Trigonal FeZnGe2O6 from first principles

This crystal was derived from FeZnSn2O6 (R3; itself a constructed crystal) by replacing Sn by Ge.

How was it computed?
VASP relaxed the cell in r2SCAN, with PBE PAW potentials (O, Fe, Zn, Ge_d), a 520 eV cutoff, Gaussian smearing of 0.1 eV. A copy was also relaxed with PBEsol (GPAW) and the machine-learned potential PET-OMat-S.

Computing times, on virtual CPUs of a shared Intel Xeon server
Method | k-points | One run
r2SCAN (VASP) | 7×7×7 | not given
PBEsol (GPAW) | 7×7×7 | 2.3 min on 8 CPUs
HSE06 (VASP) | 4×4×4 | not given
PET-OMat-S | n/a | under 1 s on 1 CPU
PBEsol+DMFT (w2dynamics) | 8×8×8 | not given
One run is the wall time to compute the 10-atom cell from scratch, at fixed geometry with those k-points, plus any analysis of its bands, orbitals and charges, which differs between methods. DMFT's k-points and times are for primitive cells, which can have fewer atoms, and one run covers its bands and all the iterations of its loop.

The density of states is a broadened average over interpolated bands, and can be 20% or more from the value at the Fermi level itself. The spins were started parallel, and another order may lie lower.

Where are the atoms?
Trigonal, R3 (No. 146, hexagonal axes), with a = 4.983 Å, c = 13.965 Å
O 9b (0.0154, 0.6391, 0.0572), 9b (0.3766, 0.0155, 0.2091)
Fe 3a (0, 0, 0.2720)
Zn 3a (0, 0, 0.0009)
Ge 3a (0, 0, 0.4786), 3a (0, 0, 0.7901)

What is known of its stability?
At 0 K, PET-OMat-S finds no imaginary vibration in a supercell of 80 atoms.

What does the calculation predict?
Formation energy (eV/atom): r2SCAN gives −1.691, PBEsol gives −1.505
Spin moment per atom (μB): r2SCAN gives 0.40, PBEsol gives 0.40
Volume per atom (Å³): r2SCAN gives 10.01, PBEsol gives 10.04, PET-OMat-S gives 10.47
Bulk modulus (GPa): PET-OMat-S gives 156
Density of states at E_F (states/eV per atom): r2SCAN gives 0.49, PBEsol gives 0.49

It has no band gap in r2SCAN, and the states at the Fermi level are mainly Fe d. Dynamical mean-field theory (PBEsol+DMFT in w2dynamics; U = 7.2 eV and J = 0.82 eV on Fe d; a static U of 8 eV on O p) describes the paramagnet at 600 K. Such results depend on U and J, and a gap is typically 0.6 eV off. The paramagnet is an insulator, whose gap is set by a wide band with few states. It has a gap of about 2.1 eV and unscreened d moments of up to 3.9 μB.